Relaxed structures: P-3m1 Hf2N2S(0001) on I41/amd YVO4(100)

4 cells of Hf2N2S(0001) on 1 of YVO4(100), with [1-100] along [001]; the film is strained by +1.6% and −0.5% in the plane and −0.2% along its normal. The learned potential PET-MAD placed the film on the substrate, for up to three pairs of terminations. DFT then relaxed up to 6 Å on each side of the interface, with the rest of the substrate held and the rest of the film rigid, and the same atoms of each slab alone.

The interface (32 Hf, 32 N, 48 O, 16 S, 12 V and 12 Y atoms), relaxed in r2SCAN+rVV10:
152
Lattice="6.2837 0 0 0 7.1039 0 0 0 60.48" pbc="T T F"
O 5.881 0.001 7.308
O 5.119 3.547 7.307
O 3.581 1.297 8.441
O 1.136 2.249 8.44
O 1.136 4.851 8.435
O 3.584 5.801 8.439
V 6.276 3.55 8.493
V 4.726 7.101 8.495
Y 3.182 3.549 8.632
Y 1.534 7.101 8.632
O 5.217 3.552 9.871
O 5.785 7.098 9.872
O 2.678 3.553 10.809
O 2.038 7.1 10.81
V 3.14 0 12.121
O 4.229 1.308 12.123
O 0.488 2.243 12.124
V 1.575 3.552 12.12
Y 4.727 3.552 12.095
O 0.484 4.859 12.125
O 4.228 5.795 12.129
Y 6.272 7.103 12.097
O 2.048 0 13.425
O 2.665 3.552 13.425
O 5.807 0 14.35
O 5.189 3.552 14.35
Y 1.571 0 15.664
V 4.713 0 15.664
O 3.619 1.313 15.664
O 1.094 2.239 15.664
V 0 3.552 15.664
Y 3.142 3.552 15.664
O 1.094 4.865 15.664
O 3.619 5.79 15.664
O 5.807 0 16.977
O 5.189 3.552 16.977
O 2.048 0 17.902
O 2.665 3.552 17.902
Y 0 0 19.216
V 3.142 0 19.216
O 4.236 1.313 19.216
O 0.477 2.239 19.216
V 1.571 3.552 19.216
Y 4.713 3.552 19.216
O 0.477 4.865 19.216
O 4.236 5.79 19.216
O 2.048 0 20.529
O 2.665 3.552 20.529
O 5.807 0 21.454
O 5.189 3.552 21.454
Y 1.56 0 22.743
V 4.714 0 22.767
O 3.624 1.309 22.763
O 1.083 2.24 22.769
Y 3.144 3.552 22.758
V 6.272 3.552 22.781
O 1.083 4.863 22.769
O 3.624 5.795 22.763
O 5.801 0 24.087
O 5.201 3.552 24.107
O 2.617 3.551 24.966
O 2.016 7.103 24.962
O 4.265 1.32 26.213
O 4.265 5.782 26.213
V 3.184 7.103 26.199
V 1.518 3.551 26.252
Y 6.274 7.103 26.314
O 0.432 2.237 26.364
O 0.432 4.865 26.365
Y 4.69 3.551 26.452
O 2.637 3.551 27.539
O 2.133 7.103 27.528
N 4.846 3.551 29.031
N 4.825 7.103 29.078
N 1.479 1.79 29.36
N 1.479 5.312 29.36
Hf 2.589 3.551 29.633
Hf 2.581 7.103 29.607
Hf 5.76 1.778 29.819
Hf 5.76 5.324 29.819
S 3.637 1.775 31.551
S 3.637 5.326 31.551
S 0.448 3.55 31.68
S 0.469 7.102 31.671
Hf 1.502 1.774 33.512
Hf 4.657 3.55 33.511
Hf 1.502 5.326 33.512
Hf 4.657 7.102 33.511
N 2.573 3.55 33.939
N 2.575 7.102 33.939
N 5.703 1.773 33.959
N 5.703 5.328 33.959
N 1.491 1.774 35.666
N 4.633 3.55 35.666
N 1.491 5.326 35.666
N 4.633 7.102 35.666
Hf 5.694 1.774 36.105
Hf 2.552 3.55 36.105
Hf 5.694 5.326 36.105
Hf 2.552 7.102 36.105
S 3.598 1.772 37.995
S 0.456 3.548 37.995
S 3.598 5.324 37.995
S 0.456 7.1 37.995
Hf 1.5 1.774 39.888
Hf 4.642 3.55 39.888
Hf 1.5 5.326 39.888
Hf 4.642 7.102 39.888
N 5.704 1.774 40.326
N 2.562 3.55 40.326
N 5.704 5.326 40.326
N 2.562 7.102 40.326
N 1.491 1.774 42.044
N 4.633 3.55 42.044
N 1.491 5.326 42.044
N 4.633 7.102 42.044
Hf 5.694 1.774 42.483
Hf 2.552 3.55 42.483
Hf 5.694 5.326 42.483
Hf 2.552 7.102 42.483
S 3.598 1.772 44.374
S 0.456 3.548 44.374
S 3.598 5.324 44.374
S 0.456 7.1 44.374
Hf 1.5 1.774 46.266
Hf 4.642 3.55 46.266
Hf 1.5 5.326 46.266
Hf 4.642 7.102 46.266
N 5.704 1.774 46.704
N 2.562 3.55 46.704
N 5.704 5.326 46.704
N 2.562 7.102 46.704
N 1.491 1.774 48.423
N 4.633 3.55 48.423
N 1.491 5.326 48.423
N 4.633 7.102 48.423
Hf 5.692 1.774 48.865
Hf 2.55 3.55 48.865
Hf 5.692 5.326 48.865
Hf 2.55 7.102 48.865
S 3.584 1.771 50.746
S 0.442 3.547 50.746
S 3.584 5.323 50.746
S 0.442 7.098 50.746
Hf 1.468 1.771 52.637
Hf 4.61 3.547 52.637
Hf 1.468 5.323 52.637
Hf 4.61 7.099 52.637
N 5.667 1.772 53.16
N 2.525 3.548 53.16
N 5.667 5.324 53.16
N 2.525 7.1 53.16

The strained slab of P-3m1 Hf2N2S(0001) alone (32 Hf, 32 N and 16 S atoms), relaxed in r2SCAN+rVV10:
80
Lattice="6.2837 0 0 0 7.1039 0 0 0 38.4" pbc="T T F"
N 1.499 1.772 7.23
N 4.641 3.548 7.23
N 1.499 5.324 7.23
N 4.641 7.1 7.23
Hf 5.693 1.772 7.75
Hf 2.551 3.548 7.75
Hf 5.693 5.324 7.75
Hf 2.551 7.1 7.75
S 3.593 1.77 9.627
S 0.451 3.546 9.627
S 3.593 5.322 9.627
S 0.451 7.098 9.627
Hf 1.476 1.771 11.524
Hf 4.618 3.547 11.524
Hf 1.476 5.323 11.524
Hf 4.618 7.099 11.524
N 5.678 1.771 11.959
N 2.536 3.547 11.959
N 5.678 5.323 11.959
N 2.536 7.099 11.959
N 1.46 1.771 13.676
N 4.602 3.547 13.676
N 1.46 5.323 13.676
N 4.602 7.099 13.676
Hf 5.663 1.771 14.115
Hf 2.521 3.547 14.115
Hf 5.663 5.323 14.115
Hf 2.521 7.099 14.115
S 3.567 1.768 16.005
S 0.425 3.545 16.005
S 3.567 5.321 16.005
S 0.425 7.096 16.005
Hf 1.47 1.77 17.898
Hf 4.612 3.546 17.898
Hf 1.47 5.322 17.898
Hf 4.612 7.098 17.898
N 5.673 1.77 18.336
N 2.531 3.546 18.336
N 5.673 5.322 18.336
N 2.531 7.098 18.336
N 1.46 1.771 20.054
N 4.602 3.547 20.054
N 1.46 5.323 20.054
N 4.602 7.099 20.054
Hf 5.663 1.771 20.493
Hf 2.521 3.547 20.493
Hf 5.663 5.323 20.493
Hf 2.521 7.099 20.493
S 3.567 1.768 22.384
S 0.425 3.545 22.384
S 3.567 5.321 22.384
S 0.425 7.096 22.384
Hf 1.47 1.77 24.276
Hf 4.612 3.546 24.276
Hf 1.47 5.322 24.276
Hf 4.612 7.098 24.276
N 5.673 1.77 24.714
N 2.531 3.546 24.714
N 5.673 5.322 24.714
N 2.531 7.098 24.714
N 1.46 1.771 26.433
N 4.602 3.547 26.433
N 1.46 5.323 26.433
N 4.602 7.099 26.433
Hf 5.661 1.771 26.875
Hf 2.519 3.546 26.875
Hf 5.661 5.322 26.875
Hf 2.519 7.098 26.875
S 3.554 1.767 28.756
S 0.412 3.543 28.756
S 3.554 5.319 28.756
S 0.412 7.095 28.756
Hf 1.437 1.768 30.647
Hf 4.579 3.543 30.647
Hf 1.437 5.319 30.647
Hf 4.579 7.095 30.647
N 5.636 1.768 31.17
N 2.494 3.544 31.17
N 5.636 5.32 31.17
N 2.494 7.096 31.17
